Relaxed surfaces of NbMnSb (P4/nmm)

Miller indices refer to the conventional cell with roughly a = 4.1 Å, c = 7.0 Å. A slab's termination, or an adsorbate's site, needn't be the most stable one. Unless it was free, the lattice is the bulk crystal's, which may come from another functional.

A (313) slab (20 Mn, 20 Nb and 20 Sb atoms), relaxed in r2SCAN:
60
Lattice="8.1277 0 0 -2.0921 12.8709 0 0 0 27.4556" pbc="T T F"
Sb -0.046 2.498 8.215
Nb 6.558 0.124 8.505
Sb 3.805 0.172 8.51
Sb 6.124 10.845 8.93
Mn 1.289 0.34 9.221
Nb 5.403 2.505 9.345
Mn 2.511 2.652 9.632
Sb 1.738 8.814 9.794
Nb 4.468 8.806 9.764
Mn 7.362 4.476 9.962
Nb 3.319 11.258 10.426
Mn -0.751 9.127 10.508
Nb 4.423 4.693 10.587
Mn 0.532 11.38 10.692
Mn 7.28 0.769 10.782
Sb 6.164 6.831 10.759
Sb 1.669 4.967 11.065
Nb 4.468 0.892 11.346
Nb 3.319 7.182 11.724
Sb 1.623 0.982 12.024
Sb 6.22 3.035 12.063
Mn 0.45 7.278 12.127
Mn 5.129 9.471 12.112
Nb 2.374 9.674 12.627
Nb 3.407 3.205 12.658
Sb 4.156 12.009 12.995
Sb -0.447 9.863 13.139
Mn 0.531 3.393 13.193
Mn 5.252 5.521 13.196
Nb 1.333 12.196 13.542
Nb 2.36 5.58 13.925
Mn 5.254 1.512 14.274
Sb 4.139 7.913 14.328
Mn -1.559 12.255 14.27
Sb -0.464 5.767 14.472
Nb 2.378 1.701 14.808
Nb 1.317 8.102 14.84
Mn 3.243 10.498 15.34
Sb 7.692 1.87 15.403
Sb 4.162 3.923 15.442
Mn 6.69 8.305 15.354
Nb 0.373 10.594 15.743
Nb 1.317 4.013 16.121
Sb 2.023 12.809 16.401
Mn 6.633 4.137 16.685
Sb 5.657 10.946 16.707
Mn 3.16 6.396 16.775
Nb 1.361 0.213 16.878
Nb 0.374 6.518 17.041
Mn 4.444 8.649 16.959
Mn 6.55 0.429 17.503
Nb -0.776 8.97 17.703
Sb 1.954 8.962 17.672
Mn 3.273 2.253 17.834
Nb 0.381 2.4 18.122
Mn 4.495 4.565 18.245
Sb 5.696 6.93 18.537
Sb 1.979 4.733 18.957
Nb -0.774 4.78 18.963
Sb 5.83 2.406 19.252

A (001) slab (4 Mn, 4 Nb and 4 Sb atoms), relaxed in r2SCAN:
12
Lattice="4.1236 0 0 0 4.1236 0 0 0 26.1401" pbc="T T F"
Sb 3.093 3.093 7.431
Mn 1.031 1.031 7.538
Nb 3.093 1.031 9.576
Nb 1.031 3.093 9.576
Sb 1.031 1.031 11.622
Mn 3.093 3.093 11.74
Mn 1.031 1.031 14.4
Sb 3.093 3.093 14.518
Nb 3.093 1.031 16.564
Nb 1.031 3.093 16.564
Mn 3.093 3.093 18.601
Sb 1.031 1.031 18.709

A (111) slab (8 Mn, 8 Nb and 8 Sb atoms), relaxed in r2SCAN:
24
Lattice="5.8316 0 0 2.9158 7.5866 0 0 0 23.9709" pbc="T T F"
Sb 5.832 0.031 7.212
Mn 2.916 0.274 7.618
Nb 4.461 5.366 8.124
Nb 7.203 5.366 8.124
Mn 5.832 2.686 8.314
Sb 2.916 2.969 8.349
Mn 2.916 6.858 9.995
Sb 5.832 6.678 10.253
Nb 4.373 4.225 10.644
Nb 7.29 4.225 10.644
Mn 2.916 1.717 11.013
Sb 5.832 1.759 11.203
Sb 2.916 5.567 12.771
Mn 5.832 5.609 12.961
Nb 1.458 3.101 13.33
Nb 4.374 3.101 13.33
Sb 2.916 0.647 13.721
Mn 5.832 0.468 13.979
Sb 5.832 4.356 15.625
Mn 2.916 4.64 15.66
Nb 1.545 1.96 15.85
Nb 4.287 1.96 15.85
Mn 5.832 7.051 16.355
Sb 2.916 7.295 16.762

A (212) slab (14 Mn, 14 Nb and 14 Sb atoms), relaxed in r2SCAN with the first 18 atoms held:
42
Lattice="8.1277 0 0 -2.0921 8.9801 0 0 0 26.6198" pbc="T T F"
Mn 0.498 8.163 11.071
Nb 4.467 1.514 11.27
Sb 6.234 3.819 11.41
Sb 1.653 1.805 11.946
Nb 3.42 4.11 12.086
Mn 5.297 6.441 12.285
Mn 0.498 4.376 12.703
Nb 2.374 6.707 12.902
Sb 6.234 0.032 13.042
Sb -0.439 6.998 13.578
Nb 3.42 0.323 13.718
Mn 5.297 2.654 13.917
Mn 0.498 0.589 14.335
Nb 2.374 2.92 14.534
Sb 4.142 5.225 14.673
Sb -0.439 3.211 15.21
Nb 1.328 5.517 15.35
Mn 3.205 7.847 15.549
Sb -0.055 2.69 7.833
Nb 6.598 0.381 8.446
Sb 3.825 0.442 8.511
Nb 5.377 2.855 8.982
Mn -0.79 4.994 9.105
Mn 1.344 0.808 9.239
Mn 2.522 3.116 9.238
Sb 6.204 7.473 9.655
Nb 4.426 5.328 9.831
Sb 1.649 5.643 10.247
Nb 3.358 7.946 10.534
Mn 7.291 1.312 10.656
Mn 6.632 5.718 15.965
Nb 0.344 8.064 16.086
Sb 4.146 1.388 16.373
Nb 1.369 1.702 16.789
Sb 5.627 8.538 16.965
Mn 3.273 3.915 17.382
Mn 4.451 6.223 17.381
Mn 6.584 2.036 17.515
Nb 0.417 4.175 17.638
Sb 1.97 6.589 18.109
Nb -0.802 6.649 18.174
Sb 5.849 4.341 18.787

A (201) slab (12 Mn, 12 Nb and 12 Sb atoms), relaxed in r2SCAN:
36
Lattice="4.1236 0 0 0 14.6022 0 0 0 26.6472" pbc="T T F"
Nb 1.031 13.801 7.589
Sb 3.093 1.141 7.733
Sb 1.031 11.217 8.53
Mn 3.093 3.553 9.098
Nb 3.093 13.17 9.362
Sb 3.093 7.46 9.503
Mn 1.031 0.722 9.677
Nb 1.031 5.695 9.886
Mn 1.031 8.968 9.909
Mn 3.093 10.5 10.486
Sb 1.031 3.118 11.049
Nb 1.031 12.597 11.214
Nb 3.093 5.121 11.65
Sb 3.093 14.589 11.796
Mn 1.031 7.238 12.145
Sb 1.031 9.979 12.536
Mn 3.093 2.471 12.926
Nb 3.093 11.997 13.1
Nb 1.031 4.64 13.55
Mn 1.031 14.166 13.724
Sb 3.093 6.659 14.113
Mn 3.093 9.4 14.503
Sb 1.031 2.048 14.853
Nb 1.031 11.516 15
Nb 3.093 4.04 15.435
Sb 3.093 13.519 15.6
Mn 1.031 6.137 16.164
Mn 3.093 7.67 16.74
Nb 3.093 10.942 16.764
Mn 3.093 1.313 16.973
Sb 1.031 9.178 17.148
Nb 1.031 3.467 17.288
Mn 1.031 13.085 17.551
Sb 3.093 5.42 18.119
Sb 1.031 0.894 18.917
Nb 3.093 2.836 19.061

A (213) slab (16 Mn, 16 Nb and 16 Sb atoms), relaxed in r2SCAN:
48
Lattice="9.1139 0 0 1.8657 9.0298 0 0 0 25.8275" pbc="T T F"
Sb 4.804 2.521 7.582
Sb 0.582 2.675 7.744
Nb 7.28 1.244 7.967
Nb 7.205 3.966 8.435
Mn 4.7 5.212 8.381
Sb 4.785 7.978 8.938
Mn 9.751 5.087 9.065
Mn 0.763 0.4 9.221
Nb 7.184 6.604 9.222
Sb 9.653 7.848 9.315
Mn 2.808 1.974 9.523
Nb 5.271 0.47 9.747
Mn 7.907 1.808 10.313
Nb 5.436 3.214 10.408
Sb 2.886 4.652 10.572
Sb 7.88 4.565 11.127
Nb 5.347 6.018 11.193
Mn 2.709 7.444 11.156
Mn 8 7.399 11.74
Nb 5.358 8.766 11.828
Sb 0.998 1.209 11.923
Sb 6.018 1.143 12.417
Nb 3.524 2.558 12.484
Mn 0.978 4.004 12.61
Mn 6.047 3.962 13.219
Nb 3.501 5.408 13.345
Sb 10.122 6.823 13.413
Sb 6.027 6.757 13.907
Nb 3.533 8.229 14.003
Mn 8.139 0.567 14.09
Nb 1.679 1.948 14.636
Mn 4.316 0.522 14.674
Sb 8.259 3.402 14.703
Sb 4.14 3.314 15.256
Nb 1.59 4.752 15.421
Mn 8.232 6.157 15.518
Nb 1.754 7.496 16.083
Mn 4.217 5.992 16.307
Sb 6.486 0.117 16.515
Nb 8.956 1.362 16.606
Mn 6.262 7.566 16.609
Mn 6.389 2.878 16.763
Sb 4.106 9.017 16.892
Mn 2.326 2.754 17.447
Nb 8.935 3.999 17.395
Nb 8.859 6.721 17.863
Sb 6.443 5.29 18.084
Sb 2.221 5.444 18.248

A (301) slab (16 Mn, 16 Nb and 16 Sb atoms), relaxed in r2SCAN:
48
Lattice="4.1236 0 0 0 21.4127 0 0 0 25.4058" pbc="T T F"
Sb 1.031 4.741 7.644
Nb 1.031 14.023 7.988
Sb 3.093 15.949 7.951
Nb 3.093 6.584 8.383
Mn 1.031 8.774 8.525
Sb 3.093 0.998 8.993
Mn 3.093 18.508 8.986
Mn 1.031 2.564 9.19
Sb 1.031 11.528 9.204
Nb 1.031 20.687 9.545
Mn 3.093 4.167 9.598
Nb 3.093 13.546 9.816
Mn 1.031 15.705 9.935
Nb 1.031 6.278 10.23
Sb 3.093 8.329 10.564
Sb 1.031 18.253 10.968
Mn 3.093 10.978 11.202
Nb 3.093 20.31 11.363
Mn 1.031 1.054 11.636
Nb 1.031 13.167 11.727
Sb 1.031 3.797 11.754
Nb 3.093 5.86 12.127
Sb 3.093 15.171 12.154
Mn 1.031 8.095 12.523
Mn 3.093 17.792 12.886
Sb 1.031 10.716 13.254
Nb 1.031 20.027 13.282
Sb 3.093 0.678 13.655
Nb 3.093 12.72 13.681
Mn 3.093 3.42 13.772
Nb 1.031 5.577 14.046
Mn 1.031 14.909 14.206
Sb 3.093 7.635 14.441
Sb 1.031 17.558 14.845
Nb 3.093 19.609 15.179
Mn 3.093 10.182 15.473
Nb 1.031 12.341 15.591
Mn 1.031 0.308 15.811
Nb 3.093 5.2 15.864
Mn 3.093 1.911 16.219
Sb 3.093 14.359 16.204
Sb 1.031 3.476 16.416
Mn 1.031 7.379 16.423
Mn 3.093 17.114 16.885
Nb 1.031 19.303 17.025
Nb 3.093 11.864 17.42
Sb 1.031 9.938 17.457
Sb 3.093 21.146 17.765
